Relaxed structures from a DFT study of interstitial O in amorphous In-Ga oxide (In:Ga = 1:5)

They can include metastable forms and reference structures, such as a clean host or a free molecule. Learned potentials proposed many of the starting structures, and made any amorphous part.

A periodic cell (Ga60In12O109, charge -2), relaxed in HSE06:
181
Lattice="12.9771 0 0 0 12.9771 0 0 0 12.9771" pbc="T T T"
O 6.31 3.144 0.071
Ga 8.313 9.337 0.139
O 11.9 2.525 0.172
O 4.128 4.355 0.157
O 11.207 5.385 0.156
Ga 11.397 7.284 0.168
Ga 2.627 8.195 0.155
O 12.435 10.077 0.235
Ga 12.788 4.234 0.337
O 9.32 2.915 0.415
In 10.828 11.34 0.45
O 1.488 3.268 0.525
Ga 4.973 5.903 0.64
O 8.343 5.74 0.679
O 2.502 12.049 0.674
Ga 2.436 4.863 0.91
O 3.274 6.638 0.883
O 5.118 12.177 0.928
Ga 9.726 4.526 1.014
O 9.955 8.114 0.953
O 3.855 1.595 1.172
In 7.318 12.058 1.193
O 0.877 0.816 1.314
O 7.459 8.172 1.391
Ga 12.098 1.301 1.524
O 8.996 10.612 1.534
Ga 5.447 2.442 1.558
O 12.599 7.699 1.591
O 1.95 9.146 1.617
O 4.743 9.472 1.695
O 6.918 1.22 1.76
Ga 2.21 2.22 1.882
O 11.101 12.78 1.943
Ga 8.91 6.982 2
Ga 0.071 9.55 1.95
O 12.872 4.732 2.192
O 5.618 6.355 2.284
Ga 5.936 8.248 2.336
Ga 1.853 12.458 2.414
O 2.887 3.911 2.556
O 0.479 11.296 2.648
O 9.74 5.339 2.734
Ga 3.242 9.73 2.746
Ga 0.052 6.461 2.818
Ga 4.922 12.262 2.8
O 6.061 3.504 2.921
O 11.319 10.082 2.932
O 11.898 2.198 3.12
Ga 9.535 9.691 3.11
O 6.598 11.513 3.088
O 1.848 6.276 3.326
O 3.31 11.486 3.264
O 1.966 1.101 3.511
Ga 11.808 11.834 3.484
O 8.95 2.625 3.603
O 9.051 7.947 3.61
Ga 5.845 5.128 3.672
O 5.041 0.787 3.816
In 7.069 1.811 3.856
In 12.48 3.952 4.108
O 6.244 8.449 4.11
Ga 10.433 1.767 4.181
Ga 2.613 4.753 4.182
O 3.571 8.621 4.195
O 0.709 8.682 4.175
O 12.207 6.032 4.432
O 10.774 0.049 4.609
In 9.179 4.57 4.633
O 7.363 5.765 4.57
Ga 2.1 7.588 4.596
O 8.899 10.538 4.629
O 4.366 5.104 4.752
Ga 7.306 11.453 4.822
O 1.365 3.539 4.949
Ga 7.694 7.595 4.854
O 7.685 0.277 5.162
Ga 1.482 1.656 5.227
O 12.625 11.484 5.156
O 10.927 3.26 5.352
Ga 4.962 9.053 5.429
Ga 12.845 9.707 5.427
Ga 4.711 1.119 5.579
O 5.879 2.533 5.561
O 5.854 10.685 5.654
O 11.29 8.711 5.761
O 2.356 6.291 5.88
Ga 11.584 6.902 5.928
O 2.988 1.39 6.231
O 8.512 3.385 6.226
O 0.062 1.081 6.315
O 10.082 5.881 6.317
Ga 11.595 12.692 6.308
O 8.093 8.416 6.404
O 5.425 7.654 6.596
In 9.541 9.82 6.587
O 3.652 9.985 6.568
In 4.426 5.873 6.703
Ga 8.337 0.463 6.903
O 4.995 0.029 7.019
O 10.101 1.022 7.012
Ga 6.856 3.13 6.97
O 0.807 9.786 7.045
Ga 10.194 2.876 7.154
O 10.887 11.181 7.182
O 8.123 11.655 7.201
O 12.843 6.676 7.281
Ga 4.826 11.229 7.259
O 5.914 4.585 7.628
Ga 1.632 6.152 7.679
Ga 2.457 9.39 7.771
Ga 3.295 0.821 8.046
O 7.333 1.63 7.996
O 3.075 4.844 7.961
O 11.885 2.941 8.146
Ga 9.609 5.723 8.11
In 6.858 8.34 8.12
Ga 0.036 1.384 8.241
O 2.636 7.607 8.167
In 12.264 10.239 8.402
O 8.097 6.607 8.481
O 5.854 10.289 8.477
O 12.574 12.556 8.535
O 9.272 3.901 8.572
O 10.882 8.467 8.615
O 4.54 2.028 8.722
O 3.254 12.086 8.687
O 1.783 1.782 8.769
Ga 7.441 11.128 8.814
O 8.436 9.613 9.005
Ga 3.911 3.702 9.126
Ga 12.25 7.224 9.06
O 11.125 5.718 9.254
In 6.656 5.452 9.398
Ga 11.858 4.047 9.649
O 0.929 6.179 9.559
O 5.707 7.311 9.553
O 0.34 8.732 9.57
O 2.887 9.612 9.575
In 6.271 1.305 9.83
Ga 2.032 7.939 10.045
O 7.426 12.447 10.063
O 5.384 4.064 10.253
Ga 2.827 11.292 10.312
O 12.759 1.352 10.4
Ga 8.921 3.526 10.402
In 9.909 9.059 10.42
O 11.63 10.623 10.384
Ga 12.148 12.45 10.395
Ga 1.515 2.215 10.639
O 10.359 0.35 10.681
O 2.88 3.619 10.716
O 0.375 3.825 10.698
O 10.655 3.292 10.839
O 8.127 5.132 10.858
O 3.154 6.604 10.853
O 7.832 2.187 10.954
Ga 1.727 5.191 10.961
Ga 4.76 7.485 11.071
O 1.084 11.395 11.059
Ga 8.854 12.441 11.236
Ga 12.912 9.529 11.432
O 4.954 1.399 11.516
O 11.543 8.056 11.484
Ga 11.321 1.73 11.581
O 8.4 8.133 11.634
O 4.143 11.603 11.579
O 2.225 0.88 11.711
Ga 4.854 3.244 11.831
O 1.427 8.456 11.818
O 9.426 10.726 11.884
Ga 7.825 6.463 12.093
O 5.936 6.537 12.207
O 4.197 8.838 12.198
O 12.169 12.769 12.381
Ga 1.083 12.64 12.585
Ga 3.865 0.232 12.659
O 1.082 5.566 12.677
O 8.386 0.228 12.823
O 6.821 10.459 12.805
Ga 4.979 10.458 12.863
Ga 7.818 2.039 12.975
